Y2Sc2In2O (I4/mmm)

The starting structure is a guess, made by putting other elements into another crystal's structure, and relaxing or resizing it with learned potentials.

How was it computed?
r2SCAN: meta-GGA DFT (VASP), gave the structure
PBEsol: plane-wave DFT (VASP), relaxed for itself
MACE-MPA-0: machine-learned potential, relaxed for itself
SG4: plane-wave DFT (VASP), at the r2SCAN geometry

Computing times, on virtual CPUs of a shared Intel Xeon server
Method | k-points | One run
r2SCAN (VASP) | 9×9×9 | not given
r2SCAN (GPAW) | 9×9×9 | 26 min on 8 CPUs
PBEsol (VASP) | 9×9×9 | not given
SG4 (VASP) | 9×9×9 | not given
SCAN (VASP) | 9×9×9 | not given
MACE-MPA-0 | n/a | under 1 s on 1 CPU
One run is the wall time to compute the 7-atom cell from scratch, at fixed geometry with those k-points, plus any analysis of its bands, orbitals and charges, which differs between methods.

SG4 is a GGA for solids, built on the semiclassical atom's expansion to fourth order. The density of states is a broadened average over interpolated bands, and can be 20% or more from the value at the Fermi level itself. A review of the runs doubts the density of states, as the average over energy may be far from the value at the Fermi level itself, and can even change the other way.

Where are the atoms?
Tetragonal, I4/mmm (No. 139), with a = 4.435 Å, c = 15.986 Å
O 2a (0, 0, 0)
Sc 4c (0, 1/2, 0)
Y 4e (0, 0, 0.1641)
In 4e (0, 0, 0.3666)

What is known of its stability?
At 0 K, MACE-MPA-0 finds no imaginary vibration in a supercell of 28 atoms.

What does the calculation predict?
Property | Method and value
Formation energy (eV/atom) | r2SCAN gives −1.400, PBEsol gives −1.287
Bulk modulus (GPa) | MACE-MPA-0 gives 64
Density of states within 0.4 eV of E_F (states/eV per atom) | r2SCAN gives 0.51, PBEsol gives 0.58, SG4 gives 0.58